Relaxed structures: I41/amd YVO4(110) on I4/mcm BaTe2(101)

4 cells of YVO4(110) on 3 of BaTe2(101), with [1-11] along [10-1]; the film is strained by +3.3% and −4.8% in the plane and +0.5% along its normal. The learned potential PET-MAD placed the film on the substrate, for up to three pairs of terminations. DFT then relaxed up to 6 Å on each side of the interface, with the rest of the substrate held and the rest of the film rigid, and the same atoms of each slab alone.

The interface (24 Ba, 128 O, 48 Te, 32 V and 32 Y atoms), relaxed in r2SCAN+rVV10:
264
Lattice="-9.7266 6.1039 0 -0.8824 -12.2078 0 0 0 56" pbc="T T F"
Te -3.507 -6.352 6.841
Te -6.455 -0.248 6.841
Te -9.403 5.856 6.841
Ba -3.322 -10.136 7.57
Ba -6.27 -4.032 7.57
Ba -9.218 2.072 7.57
Te -5.899 -7.662 7.989
Te -8.847 -1.558 7.989
Te -2.068 -1.558 7.989
Te -1.107 -8.9 9.835
Te -4.054 -2.796 9.835
Te -7.003 3.308 9.835
Ba -10.292 -6.286 10.307
Ba -3.513 -6.286 10.307
Ba -6.461 -0.182 10.307
Te -6.916 -5.294 10.95
Te -9.864 0.81 10.95
Te -3.085 0.81 10.95
Te -3.981 -9.098 12.541
Te -6.929 -2.994 12.541
Te -9.877 3.11 12.541
Ba -0.592 -8.136 13.175
Ba -3.54 -2.033 13.175
Ba -6.488 4.071 13.175
Te -9.71 -5.503 13.809
Te -2.931 -5.503 13.809
Te -5.88 0.601 13.809
Te -5.03 -6.516 15.346
Te -7.979 -0.412 15.346
Te -1.2 -0.413 15.346
Ba -7.37 -3.883 15.98
Ba -0.592 -3.883 15.98
Ba -3.54 2.221 15.98
Te -1.033 -9.025 16.614
Te -3.981 -2.921 16.614
Te -6.929 3.183 16.614
Te -7.811 -6.694 18.151
Te -1.033 -6.694 18.151
Te -3.981 -0.59 18.151
Ba -4.422 -5.733 18.785
Ba -7.37 0.371 18.785
Ba -0.592 0.371 18.785
Te -3.814 -9.203 19.419
Te -6.762 -3.099 19.419
Te -9.71 3.005 19.419
Te -8.861 -4.113 20.957
Te -2.082 -4.113 20.957
Te -5.03 1.991 20.957
Ba -1.474 -7.583 21.591
Ba -4.422 -1.479 21.591
Ba -7.37 4.625 21.591
Te -4.863 -6.621 22.225
Te -7.811 -0.517 22.225
Te -1.033 -0.517 22.225
Te -4.78 -4.287 23.781
Te -7.72 1.812 23.782
Te -1.944 -10.432 23.88
Ba -5.245 -9.444 24.324
Ba -1.434 -3.302 24.29
Ba -8.179 -3.343 24.461
Te -7.47 -6.752 24.808
Te -0.546 -6.602 25.281
Te -4.322 -1.024 25.428
Te -2.754 -8.138 26.388
Te -8.569 4.38 26.433
Ba -1.746 0.649 27.116
Ba -4.947 -5.69 27.208
Te -6.145 -2.297 27.167
Te -0.867 -4.756 27.369
Ba -7.079 1.186 27.504
Te -5.204 -9.147 27.964
Te -9.124 -5.843 28.312
O -2.773 0.025 29.44
O -1.241 -9.147 29.524
O -3.344 -6.096 29.475
O -8.099 -3.194 29.533
O -7.686 2.861 29.475
O -6.029 -5.831 29.61
O -0.803 -2.87 29.596
O -5.721 0.185 29.585
V -9.534 -3.043 30.426
V -4.215 0.028 30.388
V -9.08 3.04 30.449
Y -7.285 -7.652 30.507
V -4.65 -6.066 30.555
Y -1.979 -4.589 30.604
Y -6.84 -1.594 30.606
Y -2.423 -10.662 30.726
O -4.571 -1.442 31.235
O -9.082 -1.589 31.288
O -9.507 1.596 31.321
O -5.098 -7.507 31.404
O -8.575 4.373 31.425
O -4.153 -4.683 31.469
O -9.93 -4.382 31.465
O -3.774 1.303 31.459
O -6.122 2.876 32.026
O -2.761 -9.024 32.126
O -1.724 -6.256 32.068
O -7.559 -5.986 32.064
O -6.541 -3.183 32.101
O -2.238 -2.945 32.12
O -1.208 -0.176 32.062
O -7.114 0.079 32.106
V -6.635 1.51 32.943
Y -4.894 -9.159 33.03
V -2.219 -7.628 32.983
Y -9.697 -6.122 33.012
V -7.062 -4.598 32.957
Y -4.405 -3.036 33.033
V -1.752 -1.537 32.972
Y -9.279 -0.015 32.997
O -0.854 -7.935 33.92
O -5.719 -4.898 33.923
O -8.395 -4.309 33.944
O -3.125 -1.201 33.895
O -8 1.836 33.878
O -3.552 -7.32 33.956
O -0.428 -1.817 33.968
O -5.313 1.251 33.958
O -1.076 -10.973 34.604
O -5.937 -7.916 34.61
O -0.638 -4.875 34.602
O -3.348 -4.286 34.623
O -5.491 -1.811 34.614
O -8.205 -1.249 34.609
O -2.904 1.807 34.615
O -7.764 4.854 34.615
Y -4.639 -6.11 35.546
Y -9.503 -3.058 35.546
Y -4.198 -0.006 35.546
Y -9.062 3.046 35.546
V -2.428 -10.689 35.585
V -7.292 -7.637 35.585
V -1.987 -4.585 35.585
V -6.85 -1.533 35.585
O -1.947 -9.307 36.484
O -6.811 -6.255 36.484
O -2.467 -5.968 36.482
O -1.506 -3.203 36.484
O -7.33 -2.916 36.482
O -6.369 -0.151 36.484
O -2.026 0.136 36.482
O -6.889 3.188 36.482
O -4.379 -7.78 37.128
O -9.242 -4.728 37.128
O -4.899 -4.442 37.131
O -3.937 -1.676 37.128
O -9.762 -1.391 37.131
O -8.801 1.376 37.128
O -4.458 1.661 37.131
O -9.321 4.713 37.131
V -4.861 -9.161 38.025
V -9.724 -6.109 38.025
V -4.42 -3.057 38.025
V -9.283 -0.005 38.025
Y -2.208 -7.638 38.065
Y -7.071 -4.586 38.065
Y -1.767 -1.534 38.065
Y -6.63 1.518 38.065
O -3.504 -9.438 38.998
O -8.367 -6.386 38.998
O -0.912 -5.832 38.996
O -3.063 -3.334 38.998
O -5.776 -2.78 38.996
O -7.926 -0.282 38.998
O -0.471 0.272 38.996
O -5.334 3.324 38.996
O -1.134 -8.887 39.663
O -3.283 -6.383 39.66
O -5.997 -5.835 39.663
O -8.146 -3.331 39.66
O -0.692 -2.783 39.663
O -2.841 -0.279 39.66
O -5.556 0.269 39.663
O -7.705 2.773 39.66
Y -2.429 -10.688 40.595
Y -7.292 -7.636 40.595
V -4.639 -6.111 40.634
Y -1.987 -4.584 40.595
V -9.503 -3.059 40.634
Y -6.851 -1.532 40.595
V -4.198 -0.007 40.634
V -9.061 3.045 40.634
O -5.119 -7.494 41.531
O -4.158 -4.729 41.533
O -9.982 -4.442 41.531
O -9.022 -1.677 41.533
O -4.678 -1.39 41.531
O -3.717 1.375 41.533
O -9.541 1.662 41.531
O -8.58 4.427 41.533
O -2.688 -9.02 42.18
O -1.726 -6.254 42.177
O -7.551 -5.968 42.18
O -6.59 -3.202 42.177
O -2.247 -2.917 42.18
O -1.285 -0.15 42.177
O -7.11 0.136 42.18
O -6.148 2.902 42.177
Y -4.86 -9.164 43.114
V -2.208 -7.635 43.074
Y -9.724 -6.112 43.114
V -7.072 -4.584 43.074
Y -4.419 -3.06 43.114
V -1.767 -1.532 43.074
Y -9.283 -0.008 43.114
V -6.631 1.52 43.074
O -0.855 -7.916 44.045
O -3.562 -7.353 44.043
O -5.718 -4.864 44.045
O -8.425 -4.301 44.043
O -0.414 -1.812 44.045
O -3.12 -1.249 44.043
O -5.277 1.24 44.045
O -7.984 1.803 44.043
O -1.078 -10.968 44.713
O -5.941 -7.916 44.713
O -0.637 -4.864 44.713
O -3.334 -4.3 44.714
O -5.5 -1.812 44.713
O -8.198 -1.248 44.714
O -2.893 1.804 44.714
O -7.757 4.856 44.714
V -2.427 -10.687 45.675
V -7.291 -7.635 45.675
Y -4.639 -6.108 45.677
V -1.986 -4.583 45.675
Y -9.502 -3.057 45.677
V -6.849 -1.531 45.675
Y -4.198 -0.005 45.677
Y -9.061 3.047 45.677
O -1.947 -9.286 46.544
O -6.81 -6.234 46.544
O -2.468 -5.983 46.544
O -1.506 -3.182 46.544
O -7.331 -2.931 46.544
O -6.369 -0.131 46.544
O -2.027 0.121 46.544
O -6.89 3.173 46.544
O -4.446 -7.732 47.317
O -9.309 -4.68 47.317
O -4.832 -4.486 47.319
O -4.004 -1.628 47.317
O -9.695 -1.434 47.319
O -8.868 1.424 47.317
O -4.391 1.618 47.319
O -9.254 4.67 47.319
Y -2.207 -7.633 48.03
Y -7.071 -4.581 48.03
Y -1.766 -1.529 48.03
Y -6.629 1.523 48.03
V -4.859 -9.16 48.263
V -9.722 -6.108 48.263
V -4.417 -3.056 48.263
V -9.281 -0.004 48.263
O -3.429 -9.209 49.152
O -8.292 -6.157 49.152
O -0.984 -6.058 49.151
O -2.988 -3.105 49.152
O -5.847 -3.006 49.151
O -7.851 -0.053 49.152
O -0.542 0.045 49.151
O -5.406 3.098 49.151

The strained slab of I41/amd YVO4(110) alone (128 O, 32 V and 32 Y atoms), relaxed in r2SCAN+rVV10:
192
Lattice="-9.7266 6.1039 0 -0.8824 -12.2078 0 0 0 33.6" pbc="T T F"
O -1.199 -9.122 6.989
O -3.207 -6.169 6.99
O -6.062 -6.07 6.989
O -8.071 -3.117 6.99
O -0.757 -3.018 6.989
O -2.766 -0.065 6.99
O -5.621 0.034 6.989
O -7.63 2.987 6.99
V -4.635 -6.118 7.883
V -9.498 -3.066 7.883
V -4.194 -0.014 7.883
V -9.057 3.038 7.883
Y -2.424 -10.696 8.088
Y -7.287 -7.644 8.088
Y -1.983 -4.592 8.088
Y -6.846 -1.54 8.088
O -5.048 -7.544 8.826
O -4.223 -4.691 8.824
O -9.911 -4.492 8.826
O -9.086 -1.639 8.824
O -4.606 -1.44 8.826
O -3.782 1.413 8.824
O -9.47 1.612 8.826
O -8.645 4.465 8.824
O -2.69 -9.045 9.581
O -1.716 -6.243 9.582
O -7.554 -5.993 9.581
O -6.58 -3.191 9.582
O -2.249 -2.941 9.581
O -1.275 -0.139 9.582
O -7.112 0.111 9.581
O -6.138 2.913 9.582
V -2.203 -7.644 10.45
V -7.067 -4.592 10.45
V -1.762 -1.54 10.45
V -6.625 1.512 10.45
Y -4.855 -9.171 10.459
Y -9.719 -6.119 10.459
Y -4.414 -3.067 10.459
Y -9.277 -0.015 10.459
O -0.859 -7.936 11.417
O -3.547 -7.353 11.418
O -5.722 -4.884 11.417
O -8.411 -4.301 11.418
O -0.417 -1.832 11.417
O -3.106 -1.249 11.418
O -5.281 1.22 11.417
O -7.97 1.803 11.418
O -1.071 -10.983 12.085
O -5.934 -7.931 12.085
O -0.63 -4.879 12.085
O -3.336 -4.306 12.085
O -5.493 -1.827 12.085
O -8.199 -1.253 12.085
O -2.895 1.798 12.085
O -7.758 4.85 12.085
Y -4.635 -6.118 13.017
Y -9.498 -3.066 13.017
Y -4.194 -0.014 13.017
Y -9.057 3.038 13.017
V -2.424 -10.697 13.056
V -7.287 -7.645 13.056
V -1.982 -4.593 13.056
V -6.846 -1.541 13.056
O -1.942 -9.315 13.954
O -6.806 -6.263 13.954
O -2.462 -5.976 13.953
O -1.501 -3.211 13.954
O -7.325 -2.924 13.953
O -6.365 -0.159 13.954
O -2.021 0.128 13.953
O -6.884 3.18 13.953
O -4.374 -7.788 14.598
O -9.237 -4.736 14.598
O -4.894 -4.451 14.601
O -3.933 -1.684 14.598
O -9.758 -1.399 14.601
O -8.796 1.368 14.598
O -4.453 1.653 14.601
O -9.316 4.705 14.601
V -4.856 -9.17 15.495
Y -2.203 -7.646 15.535
V -9.719 -6.118 15.495
Y -7.067 -4.594 15.535
V -4.415 -3.066 15.495
Y -1.762 -1.543 15.535
V -9.278 -0.014 15.495
Y -6.626 1.509 15.535
O -3.499 -9.446 16.468
O -8.363 -6.394 16.468
O -0.908 -5.84 16.467
O -3.058 -3.342 16.468
O -5.771 -2.789 16.467
O -7.921 -0.29 16.468
O -0.466 0.263 16.467
O -5.33 3.315 16.467
O -1.129 -8.895 17.134
O -3.278 -6.391 17.131
O -5.992 -5.843 17.134
O -8.141 -3.339 17.131
O -0.688 -2.791 17.134
O -2.837 -0.287 17.131
O -5.551 0.261 17.134
O -7.7 2.765 17.131
Y -2.424 -10.696 18.066
Y -7.287 -7.644 18.066
V -4.635 -6.119 18.105
Y -1.983 -4.592 18.066
V -9.498 -3.067 18.105
Y -6.846 -1.54 18.066
V -4.193 -0.015 18.105
V -9.057 3.037 18.105
O -5.114 -7.502 19.002
O -4.154 -4.737 19.003
O -9.978 -4.45 19.002
O -9.017 -1.685 19.003
O -4.673 -1.398 19.002
O -3.712 1.366 19.003
O -9.537 1.654 19.002
O -8.576 4.419 19.003
O -1.722 -6.262 19.648
O -6.585 -3.21 19.648
O -1.281 -0.158 19.648
O -6.144 2.894 19.648
O -2.683 -9.029 19.65
O -7.547 -5.977 19.65
O -2.242 -2.925 19.65
O -7.105 0.127 19.65
V -2.204 -7.644 20.545
V -7.067 -4.592 20.545
V -1.763 -1.54 20.545
V -6.626 1.512 20.545
Y -4.856 -9.172 20.584
Y -9.719 -6.12 20.584
Y -4.414 -3.068 20.584
Y -9.278 -0.016 20.584
O -0.85 -7.924 21.516
O -3.557 -7.361 21.514
O -5.713 -4.873 21.516
O -8.42 -4.309 21.514
O -0.409 -1.821 21.516
O -3.116 -1.257 21.514
O -5.272 1.231 21.516
O -7.979 1.795 21.514
O -1.073 -10.976 22.184
O -5.937 -7.924 22.184
O -0.632 -4.872 22.184
O -3.33 -4.308 22.185
O -5.496 -1.82 22.184
O -8.193 -1.256 22.185
O -2.889 1.796 22.185
O -7.752 4.848 22.185
V -2.423 -10.695 23.146
V -7.286 -7.643 23.146
Y -4.634 -6.117 23.148
V -1.981 -4.591 23.146
Y -9.498 -3.065 23.148
V -6.845 -1.539 23.146
Y -4.193 -0.013 23.148
Y -9.056 3.039 23.148
O -1.942 -9.294 24.015
O -6.806 -6.243 24.015
O -2.463 -5.991 24.015
O -1.501 -3.191 24.015
O -7.327 -2.939 24.015
O -6.364 -0.139 24.015
O -2.022 0.113 24.015
O -6.885 3.165 24.015
O -4.441 -7.74 24.788
O -9.304 -4.688 24.788
O -4.827 -4.494 24.79
O -4 -1.637 24.788
O -9.69 -1.443 24.79
O -8.863 1.416 24.788
O -4.386 1.609 24.79
O -9.249 4.661 24.79
Y -2.203 -7.641 25.501
Y -7.066 -4.589 25.501
Y -1.761 -1.538 25.501
Y -6.625 1.514 25.501
V -4.854 -9.168 25.734
V -9.717 -6.117 25.734
V -4.413 -3.065 25.734
V -9.276 -0.013 25.734
O -3.424 -9.217 26.622
O -8.287 -6.165 26.622
O -0.979 -6.067 26.622
O -2.983 -3.113 26.622
O -5.842 -3.015 26.622
O -7.846 -0.061 26.622
O -0.538 0.037 26.622
O -5.401 3.089 26.622
